Relaxed structures from a DFT study of BCl3 adsorbed on Mo(110), with half a layer of O in threefold hollows (2×1)

They can include metastable forms and reference structures, such as a clean host or a free molecule. Learned potentials proposed many of the starting structures, and made any amorphous part.

A slab (BCl3Mo64O8), relaxed in r2SCAN+rVV10 with the first 32 atoms held:
76
Lattice="10.8912 0 0 -3.6304 10.2683 0 0 0 29" pbc="T T F"
Mo 0.908 1.284 5
Mo 3.63 1.284 5
Mo 6.353 1.284 5
Mo 9.076 1.284 5
Mo 0 3.851 5
Mo 2.723 3.851 5
Mo 5.446 3.851 5
Mo 8.168 3.851 5
Mo -0.908 6.418 5
Mo 1.815 6.418 5
Mo 4.538 6.418 5
Mo 7.261 6.418 5
Mo -1.815 8.985 5
Mo 0.908 8.985 5
Mo 3.63 8.985 5
Mo 6.353 8.985 5
Mo 0 0 7.223
Mo 2.723 0 7.223
Mo 5.446 0 7.223
Mo 8.168 0 7.223
Mo -0.908 2.567 7.223
Mo 1.815 2.567 7.223
Mo 4.538 2.567 7.223
Mo 7.261 2.567 7.223
Mo -1.815 5.134 7.223
Mo 0.908 5.134 7.223
Mo 3.63 5.134 7.223
Mo 6.353 5.134 7.223
Mo -2.723 7.701 7.223
Mo 0 7.701 7.223
Mo 2.723 7.701 7.223
Mo 5.446 7.701 7.223
Mo 3.608 1.301 9.449
Mo 9.057 1.293 9.407
Mo 8.146 3.868 9.418
Mo 1.804 6.431 9.429
Mo 7.243 6.437 9.422
Mo 0.898 9.002 9.437
Mo 6.336 8.999 9.418
Mo 0.896 1.278 9.459
Mo 6.339 1.294 9.485
Mo -0.002 3.856 9.471
Mo 2.718 3.861 9.471
Mo 5.427 3.872 9.514
Mo -0.914 6.428 9.475
Mo 4.534 6.425 9.496
Mo -1.822 8.993 9.485
Mo 3.621 8.99 9.474
Mo 5.336 0.111 11.642
Mo 10.793 0.12 11.605
Mo 9.873 2.641 11.603
Mo 8.935 5.237 11.616
Mo 2.627 7.735 11.632
Mo 5.459 7.696 11.637
Mo 8.059 7.79 11.638
Mo 7.293 2.54 11.669
Mo 1.793 2.553 11.714
Mo 4.483 2.573 11.706
Mo 0.875 5.127 11.674
Mo 6.389 5.112 11.686
Mo 3.422 5.21 11.714
Mo 0.019 7.688 11.691
Mo -0.9 10.247 11.698
Mo 4.563 10.231 11.678
O 1.302 0.883 12.83
O 6.799 0.911 12.805
O 0.326 3.503 12.795
O 5.973 3.494 12.825
O -0.532 6.063 12.801
O -1.42 8.618 12.81
O 4.055 8.605 12.798
O 5.049 6.041 13.09
Cl 3.22 3.456 13.643
B 5.153 6.318 14.417
Cl 6.748 6.493 15.13
Cl 3.722 6.515 15.394

A slab (BCl3Mo64O8), relaxed in r2SCAN+rVV10 with the first 32 atoms held:
76
Lattice="10.8912 0 0 -3.6304 10.2683 0 0 0 29" pbc="T T F"
Mo 0.908 1.284 5
Mo 3.63 1.284 5
Mo 6.353 1.284 5
Mo 9.076 1.284 5
Mo 0 3.851 5
Mo 2.723 3.851 5
Mo 5.446 3.851 5
Mo 8.168 3.851 5
Mo -0.908 6.418 5
Mo 1.815 6.418 5
Mo 4.538 6.418 5
Mo 7.261 6.418 5
Mo -1.815 8.985 5
Mo 0.908 8.985 5
Mo 3.63 8.985 5
Mo 6.353 8.985 5
Mo 0 0 7.223
Mo 2.723 0 7.223
Mo 5.446 0 7.223
Mo 8.168 0 7.223
Mo -0.908 2.567 7.223
Mo 1.815 2.567 7.223
Mo 4.538 2.567 7.223
Mo 7.261 2.567 7.223
Mo -1.815 5.134 7.223
Mo 0.908 5.134 7.223
Mo 3.63 5.134 7.223
Mo 6.353 5.134 7.223
Mo -2.723 7.701 7.223
Mo 0 7.701 7.223
Mo 2.723 7.701 7.223
Mo 5.446 7.701 7.223
Mo 3.611 1.299 9.428
Mo 9.056 1.298 9.429
Mo 2.705 3.864 9.429
Mo 8.149 3.866 9.431
Mo 1.798 6.432 9.433
Mo 7.242 6.431 9.431
Mo 0.89 8.998 9.431
Mo 6.335 8.998 9.431
Mo 0.902 1.291 9.483
Mo 6.347 1.292 9.483
Mo -0.004 3.859 9.483
Mo 5.44 3.859 9.486
Mo -0.911 6.425 9.487
Mo 4.53 6.427 9.488
Mo -1.819 8.992 9.483
Mo 3.625 8.991 9.486
Mo 5.336 0.088 11.62
Mo 10.783 0.081 11.629
Mo 4.429 2.65 11.633
Mo 9.872 2.644 11.627
Mo 3.522 5.212 11.633
Mo 8.962 5.214 11.633
Mo 2.616 7.779 11.64
Mo 8.058 7.778 11.633
Mo 1.835 2.537 11.695
Mo 7.278 2.538 11.7
Mo 0.925 5.103 11.692
Mo 6.373 5.105 11.702
Mo 0.019 7.679 11.695
Mo 5.468 7.671 11.7
Mo -0.89 10.24 11.696
Mo 4.558 10.239 11.696
O 1.305 0.915 12.81
O 6.748 0.911 12.809
O 0.392 3.474 12.802
O 5.84 3.482 12.815
O -0.503 6.044 12.818
O 4.933 6.05 12.814
O -1.422 8.618 12.808
O 4.04 8.623 12.812
Cl 1.337 8.024 14.782
B 0.399 6.652 15.377
Cl 1.176 5.105 15.491
Cl -1.219 6.903 15.94

A slab (BCl3Mo64O8), relaxed in r2SCAN+rVV10 with the first 32 atoms held:
76
Lattice="10.8912 0 0 -3.6304 10.2683 0 0 0 29" pbc="T T F"
Mo 0.908 1.284 5
Mo 3.63 1.284 5
Mo 6.353 1.284 5
Mo 9.076 1.284 5
Mo 0 3.851 5
Mo 2.723 3.851 5
Mo 5.446 3.851 5
Mo 8.168 3.851 5
Mo -0.908 6.418 5
Mo 1.815 6.418 5
Mo 4.538 6.418 5
Mo 7.261 6.418 5
Mo -1.815 8.985 5
Mo 0.908 8.985 5
Mo 3.63 8.985 5
Mo 6.353 8.985 5
Mo 0 0 7.223
Mo 2.723 0 7.223
Mo 5.446 0 7.223
Mo 8.168 0 7.223
Mo -0.908 2.567 7.223
Mo 1.815 2.567 7.223
Mo 4.538 2.567 7.223
Mo 7.261 2.567 7.223
Mo -1.815 5.134 7.223
Mo 0.908 5.134 7.223
Mo 3.63 5.134 7.223
Mo 6.353 5.134 7.223
Mo -2.723 7.701 7.223
Mo 0 7.701 7.223
Mo 2.723 7.701 7.223
Mo 5.446 7.701 7.223
Mo 3.608 1.301 9.449
Mo 9.057 1.293 9.407
Mo 8.146 3.868 9.418
Mo 1.804 6.431 9.429
Mo 7.243 6.437 9.422
Mo 0.898 9.002 9.437
Mo 6.336 8.999 9.418
Mo 0.896 1.278 9.458
Mo 6.339 1.294 9.485
Mo -0.002 3.856 9.471
Mo 2.718 3.861 9.471
Mo 5.427 3.872 9.514
Mo -0.914 6.428 9.475
Mo 4.534 6.425 9.496
Mo -1.822 8.993 9.485
Mo 3.621 8.99 9.474
Mo 5.336 0.111 11.642
Mo 10.793 0.12 11.605
Mo 9.873 2.641 11.603
Mo 8.935 5.237 11.616
Mo 2.626 7.735 11.632
Mo 5.459 7.696 11.637
Mo 8.059 7.79 11.638
Mo 7.293 2.54 11.669
Mo 1.792 2.553 11.714
Mo 4.483 2.573 11.706
Mo 0.875 5.127 11.674
Mo 6.389 5.112 11.686
Mo 3.421 5.21 11.714
Mo 0.019 7.688 11.691
Mo -0.9 10.246 11.698
Mo 4.563 10.23 11.678
O 1.302 0.883 12.83
O 6.799 0.911 12.804
O 0.326 3.503 12.795
O 5.973 3.494 12.825
O -0.532 6.063 12.801
O -1.421 8.618 12.81
O 4.055 8.605 12.798
O 5.048 6.041 13.09
Cl 3.219 3.456 13.643
B 5.147 6.32 14.418
Cl 6.739 6.496 15.137
Cl 3.711 6.516 15.388

A slab (BCl3Mo64O8), relaxed in r2SCAN+rVV10 with the first 32 atoms held:
76
Lattice="10.8912 0 0 -3.6304 10.2683 0 0 0 29" pbc="T T F"
Mo 0.908 1.284 5
Mo 3.63 1.284 5
Mo 6.353 1.284 5
Mo 9.076 1.284 5
Mo 0 3.851 5
Mo 2.723 3.851 5
Mo 5.446 3.851 5
Mo 8.168 3.851 5
Mo -0.908 6.418 5
Mo 1.815 6.418 5
Mo 4.538 6.418 5
Mo 7.261 6.418 5
Mo -1.815 8.985 5
Mo 0.908 8.985 5
Mo 3.63 8.985 5
Mo 6.353 8.985 5
Mo 0 0 7.223
Mo 2.723 0 7.223
Mo 5.446 0 7.223
Mo 8.168 0 7.223
Mo -0.908 2.567 7.223
Mo 1.815 2.567 7.223
Mo 4.538 2.567 7.223
Mo 7.261 2.567 7.223
Mo -1.815 5.134 7.223
Mo 0.908 5.134 7.223
Mo 3.63 5.134 7.223
Mo 6.353 5.134 7.223
Mo -2.723 7.701 7.223
Mo 0 7.701 7.223
Mo 2.723 7.701 7.223
Mo 5.446 7.701 7.223
Mo 3.613 1.3 9.433
Mo 9.056 1.298 9.43
Mo 2.706 3.863 9.433
Mo 8.149 3.865 9.43
Mo 1.796 6.431 9.43
Mo 7.243 6.435 9.427
Mo 0.889 8.997 9.428
Mo 6.334 9.001 9.43
Mo 0.901 1.291 9.484
Mo 6.346 1.294 9.485
Mo -0.005 3.858 9.484
Mo 5.439 3.856 9.491
Mo -0.913 6.425 9.484
Mo 4.532 6.426 9.482
Mo -1.819 8.993 9.483
Mo 3.623 8.993 9.485
Mo 5.335 0.073 11.624
Mo 10.778 0.08 11.632
Mo 9.868 2.647 11.631
Mo 3.521 5.214 11.627
Mo 8.968 5.215 11.631
Mo 2.614 7.778 11.634
Mo 8.059 7.78 11.629
Mo 1.828 2.536 11.695
Mo 7.278 2.539 11.697
Mo 4.415 2.632 11.655
Mo 0.927 5.103 11.7
Mo 6.375 5.11 11.693
Mo 0.02 7.669 11.698
Mo 5.464 7.677 11.694
Mo -0.895 10.232 11.687
Mo 4.555 10.241 11.699
O 1.307 0.911 12.809
O 6.745 0.912 12.807
O 0.394 3.479 12.809
O 5.861 3.501 12.822
O -0.512 6.048 12.812
O 4.938 6.058 12.801
O -1.419 8.614 12.808
O 4.024 8.617 12.812
Cl 3.979 1.861 14.779
B 5.142 3.061 15.361
Cl 4.59 4.679 15.645
Cl 6.747 2.561 15.787

A slab (BCl3Mo64O8), relaxed in r2SCAN+rVV10 with the first 32 atoms held:
76
Lattice="10.8912 0 0 -3.6304 10.2683 0 0 0 29" pbc="T T F"
Mo 0.908 1.284 5
Mo 3.63 1.284 5
Mo 6.353 1.284 5
Mo 9.076 1.284 5
Mo 0 3.851 5
Mo 2.723 3.851 5
Mo 5.446 3.851 5
Mo 8.168 3.851 5
Mo -0.908 6.418 5
Mo 1.815 6.418 5
Mo 4.538 6.418 5
Mo 7.261 6.418 5
Mo -1.815 8.985 5
Mo 0.908 8.985 5
Mo 3.63 8.985 5
Mo 6.353 8.985 5
Mo 0 0 7.223
Mo 2.723 0 7.223
Mo 5.446 0 7.223
Mo 8.168 0 7.223
Mo -0.908 2.567 7.223
Mo 1.815 2.567 7.223
Mo 4.538 2.567 7.223
Mo 7.261 2.567 7.223
Mo -1.815 5.134 7.223
Mo 0.908 5.134 7.223
Mo 3.63 5.134 7.223
Mo 6.353 5.134 7.223
Mo -2.723 7.701 7.223
Mo 0 7.701 7.223
Mo 2.723 7.701 7.223
Mo 5.446 7.701 7.223
Mo 3.611 1.295 9.428
Mo 9.057 1.299 9.432
Mo 2.704 3.866 9.43
Mo 8.149 3.864 9.431
Mo 1.797 6.431 9.431
Mo 7.243 6.432 9.43
Mo 0.889 8.999 9.431
Mo 6.335 9 9.429
Mo 0.904 1.291 9.485
Mo 6.347 1.292 9.486
Mo -0.006 3.858 9.484
Mo 5.44 3.859 9.484
Mo -0.913 6.425 9.484
Mo 4.531 6.424 9.486
Mo -1.82 8.992 9.484
Mo 3.625 8.993 9.484
Mo 5.338 0.077 11.634
Mo 10.782 0.078 11.631
Mo 4.424 2.639 11.617
Mo 9.871 2.65 11.634
Mo 3.516 5.208 11.642
Mo 8.964 5.213 11.634
Mo 2.614 7.782 11.631
Mo 8.06 7.782 11.629
Mo 1.832 2.536 11.692
Mo 7.28 2.539 11.703
Mo 0.922 5.104 11.694
Mo 6.372 5.106 11.695
Mo 0.02 7.671 11.7
Mo 5.466 7.675 11.694
Mo -0.889 10.237 11.698
Mo 4.558 10.241 11.698
O 1.304 0.914 12.808
O 6.75 0.912 12.811
O 0.402 3.484 12.812
O 5.837 3.48 12.817
O -0.513 6.048 12.811
O 4.942 6.062 12.805
O -1.419 8.615 12.811
O 4.027 8.617 12.809
Cl 3.262 3.898 14.858
B 4.914 3.586 15.392
Cl 5.407 1.944 15.662
Cl 5.959 4.916 15.779

A slab (BCl3Mo64O8), relaxed in r2SCAN+rVV10 with the first 32 atoms held:
76
Lattice="10.8912 0 0 -3.6304 10.2683 0 0 0 29" pbc="T T F"
Mo 0.908 1.284 5
Mo 3.63 1.284 5
Mo 6.353 1.284 5
Mo 9.076 1.284 5
Mo 0 3.851 5
Mo 2.723 3.851 5
Mo 5.446 3.851 5
Mo 8.168 3.851 5
Mo -0.908 6.418 5
Mo 1.815 6.418 5
Mo 4.538 6.418 5
Mo 7.261 6.418 5
Mo -1.815 8.985 5
Mo 0.908 8.985 5
Mo 3.63 8.985 5
Mo 6.353 8.985 5
Mo 0 0 7.223
Mo 2.723 0 7.223
Mo 5.446 0 7.223
Mo 8.168 0 7.223
Mo -0.908 2.567 7.223
Mo 1.815 2.567 7.223
Mo 4.538 2.567 7.223
Mo 7.261 2.567 7.223
Mo -1.815 5.134 7.223
Mo 0.908 5.134 7.223
Mo 3.63 5.134 7.223
Mo 6.353 5.134 7.223
Mo -2.723 7.701 7.223
Mo 0 7.701 7.223
Mo 2.723 7.701 7.223
Mo 5.446 7.701 7.223
Mo 3.611 1.299 9.428
Mo 9.057 1.298 9.429
Mo 2.705 3.864 9.429
Mo 8.149 3.866 9.431
Mo 1.797 6.432 9.432
Mo 7.242 6.431 9.431
Mo 0.89 8.998 9.431
Mo 6.335 8.998 9.431
Mo 0.901 1.291 9.483
Mo 6.347 1.292 9.483
Mo -0.005 3.859 9.483
Mo 5.44 3.859 9.485
Mo -0.911 6.425 9.487
Mo 4.531 6.427 9.487
Mo -1.82 8.992 9.483
Mo 3.624 8.991 9.486
Mo 5.336 0.088 11.62
Mo 10.783 0.081 11.63
Mo 4.429 2.649 11.633
Mo 9.872 2.644 11.628
Mo 3.522 5.212 11.633
Mo 8.962 5.213 11.633
Mo 2.616 7.777 11.64
Mo 8.057 7.779 11.632
Mo 1.835 2.537 11.695
Mo 7.278 2.538 11.7
Mo 0.925 5.102 11.692
Mo 6.373 5.104 11.702
Mo 0.02 7.68 11.697
Mo 5.468 7.671 11.7
Mo -0.89 10.24 11.696
Mo 4.558 10.239 11.697
O 1.304 0.915 12.81
O 6.748 0.911 12.809
O 0.393 3.474 12.803
O 5.84 3.482 12.815
O -0.504 6.043 12.819
O 4.933 6.049 12.814
O -1.422 8.619 12.808
O 4.037 8.622 12.812
Cl 1.31 7.995 14.786
B 0.323 6.655 15.375
Cl 1.058 5.092 15.536
Cl -1.301 6.955 15.896

A slab (BCl3Mo64O8), relaxed in r2SCAN+rVV10 with the first 32 atoms held:
76
Lattice="10.8912 0 0 -3.6304 10.2683 0 0 0 29" pbc="T T F"
Mo 0.908 1.284 5
Mo 3.63 1.284 5
Mo 6.353 1.284 5
Mo 9.076 1.284 5
Mo 0 3.851 5
Mo 2.723 3.851 5
Mo 5.446 3.851 5
Mo 8.168 3.851 5
Mo -0.908 6.418 5
Mo 1.815 6.418 5
Mo 4.538 6.418 5
Mo 7.261 6.418 5
Mo -1.815 8.985 5
Mo 0.908 8.985 5
Mo 3.63 8.985 5
Mo 6.353 8.985 5
Mo 0 0 7.223
Mo 2.723 0 7.223
Mo 5.446 0 7.223
Mo 8.168 0 7.223
Mo -0.908 2.567 7.223
Mo 1.815 2.567 7.223
Mo 4.538 2.567 7.223
Mo 7.261 2.567 7.223
Mo -1.815 5.134 7.223
Mo 0.908 5.134 7.223
Mo 3.63 5.134 7.223
Mo 6.353 5.134 7.223
Mo -2.723 7.701 7.223
Mo 0 7.701 7.223
Mo 2.723 7.701 7.223
Mo 5.446 7.701 7.223
Mo 3.624 1.294 9.424
Mo 9.066 1.312 9.444
Mo 2.703 3.844 9.407
Mo 1.808 6.419 9.419
Mo 0.897 9.001 9.405
Mo 6.338 8.996 9.421
Mo 0.906 1.285 9.485
Mo 6.352 1.287 9.483
Mo 5.43 3.848 9.464
Mo -0.011 3.864 9.487
Mo 8.138 3.873 9.456
Mo -0.925 6.431 9.498
Mo 4.535 6.417 9.468
Mo 7.233 6.436 9.466
Mo -1.811 8.999 9.47
Mo 3.641 8.991 9.482
Mo 5.404 0.031 11.622
Mo 10.823 0.071 11.611
Mo 4.436 2.676 11.607
Mo 3.537 5.18 11.613
Mo 2.562 7.747 11.565
Mo 4.566 10.264 11.642
Mo 1.862 2.518 11.691
Mo 7.268 2.563 11.702
Mo 9.888 2.725 11.653
Mo 0.949 5.068 11.668
Mo 6.317 5.168 11.716
Mo 9.003 5.152 11.706
Mo 0.014 7.652 11.656
Mo 5.436 7.769 11.739
Mo 7.993 7.816 11.661
Mo -0.858 10.226 11.674
O 1.317 0.888 12.796
O 6.782 0.91 12.805
O 0.453 3.457 12.832
O 5.85 3.475 12.824
O -0.383 6.032 12.808
O 4.811 6.133 12.813
O -1.348 8.612 12.794
O 4.966 8.99 13.442
Cl 7.753 6.054 13.643
Cl 2.585 7.926 14.206
B 4.121 8.891 14.451
Cl 4.334 9.608 16.015

A slab (BCl3Mo64O8), relaxed in rev-vdW-DF2 with the first 32 atoms held:
76
Lattice="10.9054 0 0 -3.6351 10.2817 0 0 0 29.0377" pbc="T T F"
Mo 0.909 1.286 5.007
Mo 3.635 1.286 5.007
Mo 6.361 1.286 5.007
Mo 9.088 1.286 5.007
Mo 0 3.856 5.007
Mo 2.727 3.856 5.007
Mo 5.453 3.856 5.007
Mo 8.179 3.856 5.007
Mo -0.909 6.426 5.007
Mo 1.817 6.426 5.007
Mo 4.544 6.426 5.007
Mo 7.27 6.426 5.007
Mo -1.817 8.997 5.007
Mo 0.909 8.997 5.007
Mo 3.635 8.997 5.007
Mo 6.361 8.997 5.007
Mo 0 0 7.232
Mo 2.727 0 7.232
Mo 5.453 0 7.232
Mo 8.179 0 7.232
Mo -0.909 2.57 7.232
Mo 1.817 2.57 7.232
Mo 4.544 2.57 7.232
Mo 7.27 2.57 7.232
Mo -1.817 5.141 7.232
Mo 0.909 5.141 7.232
Mo 3.635 5.141 7.232
Mo 6.361 5.141 7.232
Mo -2.727 7.711 7.232
Mo 0 7.711 7.232
Mo 2.727 7.711 7.232
Mo 5.453 7.711 7.232
Mo 3.614 1.302 9.439
Mo 9.067 1.301 9.44
Mo 2.707 3.87 9.44
Mo 8.158 3.872 9.442
Mo 1.799 6.441 9.443
Mo 7.25 6.441 9.441
Mo 0.89 9.011 9.441
Mo 6.342 9.011 9.442
Mo 0.901 1.293 9.495
Mo 6.354 1.294 9.496
Mo -0.006 3.864 9.495
Mo 5.446 3.864 9.498
Mo -0.914 6.434 9.498
Mo 4.536 6.435 9.499
Mo -1.824 9.004 9.496
Mo 3.628 9.003 9.499
Mo 5.34 0.092 11.638
Mo 10.793 0.088 11.646
Mo 4.431 2.659 11.649
Mo 9.882 2.656 11.644
Mo 3.523 5.226 11.649
Mo 8.971 5.227 11.648
Mo 8.064 7.796 11.647
Mo 1.829 2.548 11.706
Mo 7.279 2.549 11.71
Mo 0.918 5.117 11.702
Mo 6.373 5.119 11.711
Mo 0.01 7.694 11.704
Mo 5.465 7.689 11.709
Mo 2.614 7.795 11.654
Mo -0.899 10.26 11.706
Mo 4.556 10.26 11.707
O 1.31 0.92 12.834
O 6.761 0.918 12.834
O 0.398 3.485 12.829
O 5.851 3.491 12.838
O -0.502 6.058 12.84
O 4.943 6.062 12.838
O -1.42 8.633 12.831
O 4.044 8.637 12.835
Cl 1.357 8.004 14.909
B 0.343 6.68 15.497
Cl 1.043 5.092 15.653
Cl -1.293 7.003 15.993

A slab (BCl3Mo64O8), relaxed in vdW-DF2 with the first 32 atoms held:
76
Lattice="11.1831 0 0 -3.7277 10.5435 0 0 0 29.7772" pbc="T T F"
Mo 0.932 1.318 5.134
Mo 3.727 1.318 5.134
Mo 6.523 1.318 5.134
Mo 9.319 1.318 5.134
Mo 0 3.954 5.134
Mo 2.796 3.954 5.134
Mo 5.592 3.954 5.134
Mo 8.387 3.954 5.134
Mo -0.932 6.59 5.134
Mo 1.864 6.59 5.134
Mo 4.66 6.59 5.134
Mo 7.456 6.59 5.134
Mo -1.864 9.226 5.134
Mo 0.932 9.226 5.134
Mo 3.727 9.226 5.134
Mo 6.523 9.226 5.134
Mo 0 0 7.417
Mo 2.796 0 7.417
Mo 5.592 0 7.417
Mo 8.387 0 7.417
Mo -0.932 2.636 7.417
Mo 1.864 2.636 7.417
Mo 4.66 2.636 7.417
Mo 7.456 2.636 7.417
Mo -1.864 5.272 7.417
Mo 0.932 5.272 7.417
Mo 3.727 5.272 7.417
Mo 6.523 5.272 7.417
Mo -2.796 7.907 7.417
Mo 0 7.907 7.417
Mo 2.796 7.907 7.417
Mo 5.592 7.907 7.417
Mo 0.928 1.325 9.739
Mo 3.706 1.335 9.682
Mo 6.52 1.326 9.74
Mo 9.298 1.334 9.683
Mo -0.003 3.962 9.739
Mo 2.776 3.969 9.682
Mo 5.588 3.962 9.74
Mo 8.366 3.97 9.683
Mo -0.934 6.598 9.74
Mo 1.844 6.606 9.682
Mo 4.656 6.598 9.741
Mo 7.434 6.606 9.683
Mo -1.867 9.234 9.739
Mo 0.912 9.242 9.681
Mo 3.724 9.233 9.741
Mo 6.503 9.242 9.684
Mo 5.461 0.089 11.942
Mo 11.052 0.087 11.946
Mo 4.529 2.723 11.946
Mo 10.12 2.721 11.945
Mo 3.597 5.358 11.946
Mo 9.185 5.358 11.945
Mo 2.666 7.993 11.945
Mo 8.255 7.992 11.946
Mo 1.897 2.599 12.012
Mo 7.487 2.599 12.015
Mo 0.963 5.234 12.007
Mo 6.556 5.234 12.016
Mo 0.032 7.874 12.005
Mo 5.624 7.87 12.015
Mo -0.9 10.507 12.012
Mo 4.692 10.506 12.014
O 1.34 0.93 13.131
O 6.93 0.928 13.132
O 0.408 3.563 13.127
O 5.999 3.565 13.133
O -0.518 6.2 13.133
O 5.067 6.201 13.133
O -1.456 8.839 13.126
O 4.135 8.838 13.133
Cl 1.13 8.024 15.634
B -0.036 6.739 16.006
Cl 0.532 5.088 16.195
Cl -1.728 7.141 16.256

A slab (BCl3Mo64O8), relaxed in rev-vdW-DF2 with the first 32 atoms held:
76
Lattice="10.9054 0 0 -3.6351 10.2817 0 0 0 29.0377" pbc="T T F"
Mo 0.909 1.286 5.007
Mo 3.635 1.286 5.007
Mo 6.361 1.286 5.007
Mo 9.088 1.286 5.007
Mo 0 3.856 5.007
Mo 2.727 3.856 5.007
Mo 5.453 3.856 5.007
Mo 8.179 3.856 5.007
Mo -0.909 6.426 5.007
Mo 1.817 6.426 5.007
Mo 4.544 6.426 5.007
Mo 7.27 6.426 5.007
Mo -1.817 8.997 5.007
Mo 0.909 8.997 5.007
Mo 3.635 8.997 5.007
Mo 6.361 8.997 5.007
Mo 0 0 7.232
Mo 2.727 0 7.232
Mo 5.453 0 7.232
Mo 8.179 0 7.232
Mo -0.909 2.57 7.232
Mo 1.817 2.57 7.232
Mo 4.544 2.57 7.232
Mo 7.27 2.57 7.232
Mo -1.817 5.141 7.232
Mo 0.909 5.141 7.232
Mo 3.635 5.141 7.232
Mo 6.361 5.141 7.232
Mo -2.727 7.711 7.232
Mo 0 7.711 7.232
Mo 2.727 7.711 7.232
Mo 5.453 7.711 7.232
Mo 3.627 1.297 9.435
Mo 2.704 3.849 9.418
Mo 1.808 6.428 9.429
Mo 0.897 9.014 9.416
Mo 6.346 9.01 9.432
Mo 0.905 1.287 9.496
Mo 6.36 1.289 9.495
Mo 9.076 1.315 9.457
Mo -0.014 3.869 9.498
Mo 5.439 3.853 9.477
Mo 8.148 3.879 9.466
Mo -0.928 6.44 9.51
Mo 4.541 6.424 9.48
Mo 7.242 6.444 9.478
Mo -1.816 9.01 9.483
Mo 3.645 9.003 9.493
Mo 5.406 0.039 11.636
Mo 10.831 0.081 11.623
Mo 4.44 2.681 11.624
Mo 3.534 5.192 11.625
Mo 2.564 7.76 11.582
Mo 8.199 0 11.655
Mo 1.858 2.527 11.701
Mo 7.272 2.571 11.713
Mo 9.9 2.733 11.672
Mo 0.943 5.081 11.679
Mo 6.317 5.181 11.73
Mo 9.017 5.163 11.719
Mo 0.004 7.668 11.666
Mo 5.435 7.783 11.748
Mo 8.001 7.826 11.681
Mo -0.867 10.245 11.684
O 1.325 0.892 12.82
O 6.793 0.915 12.829
O 5.858 3.484 12.847
O -0.381 6.045 12.834
O 4.822 6.139 12.837
O -1.352 8.627 12.819
O 0.462 3.465 12.86
O 4.979 9.004 13.458
Cl 7.764 6.052 13.66
Cl 2.587 7.927 14.22
B 4.144 8.868 14.481
Cl 4.394 9.519 16.077

A slab (BCl3Mo64O8), relaxed in vdW-DF2 with the first 32 atoms held:
76
Lattice="11.1831 0 0 -3.7277 10.5435 0 0 0 29.7772" pbc="T T F"
Mo 0.932 1.318 5.134
Mo 3.727 1.318 5.134
Mo 6.523 1.318 5.134
Mo 9.319 1.318 5.134
Mo 0 3.954 5.134
Mo 2.796 3.954 5.134
Mo 5.592 3.954 5.134
Mo 8.387 3.954 5.134
Mo -0.932 6.59 5.134
Mo 1.864 6.59 5.134
Mo 4.66 6.59 5.134
Mo 7.456 6.59 5.134
Mo -1.864 9.226 5.134
Mo 0.932 9.226 5.134
Mo 3.727 9.226 5.134
Mo 6.523 9.226 5.134
Mo 0 0 7.417
Mo 2.796 0 7.417
Mo 5.592 0 7.417
Mo 8.387 0 7.417
Mo -0.932 2.636 7.417
Mo 1.864 2.636 7.417
Mo 4.66 2.636 7.417
Mo 7.456 2.636 7.417
Mo -1.864 5.272 7.417
Mo 0.932 5.272 7.417
Mo 3.727 5.272 7.417
Mo 6.523 5.272 7.417
Mo -2.796 7.907 7.417
Mo 0 7.907 7.417
Mo 2.796 7.907 7.417
Mo 5.592 7.907 7.417
Mo 0.931 1.318 9.74
Mo 3.722 1.33 9.677
Mo 6.527 1.32 9.738
Mo 9.313 1.349 9.703
Mo 2.772 3.948 9.657
Mo -0.012 3.972 9.743
Mo 5.579 3.953 9.719
Mo 8.352 3.978 9.705
Mo 1.859 6.596 9.675
Mo 4.661 6.587 9.723
Mo 7.429 6.61 9.726
Mo -1.86 9.239 9.726
Mo 0.918 9.247 9.651
Mo 3.743 9.231 9.746
Mo 6.504 9.238 9.668
Mo -0.945 6.602 9.751
Mo 5.536 0.03 11.934
Mo 11.109 0.064 11.925
Mo 4.533 2.751 11.918
Mo 3.616 5.314 11.927
Mo 2.599 7.964 11.876
Mo 1.921 2.58 12.004
Mo 7.466 2.623 12.013
Mo 10.128 2.832 11.97
Mo 0.99 5.198 11.982
Mo 6.499 5.3 12.027
Mo 9.23 5.272 12.031
Mo 0.023 7.851 11.965
Mo 8.18 8.051 11.976
Mo -0.859 10.501 11.987
Mo 4.706 10.536 11.957
Mo 5.59 7.972 12.055
O 1.348 0.904 13.116
O 6.967 0.923 13.124
O 6 3.556 13.139
O -0.391 6.191 13.123
O 4.937 6.287 13.127
O -1.381 8.838 13.108
O 0.477 3.54 13.16
O 5.071 9.202 13.809
Cl 7.973 6.157 14.071
Cl 2.698 8.121 14.686
B 4.292 9.06 14.871
Cl 4.626 9.71 16.47
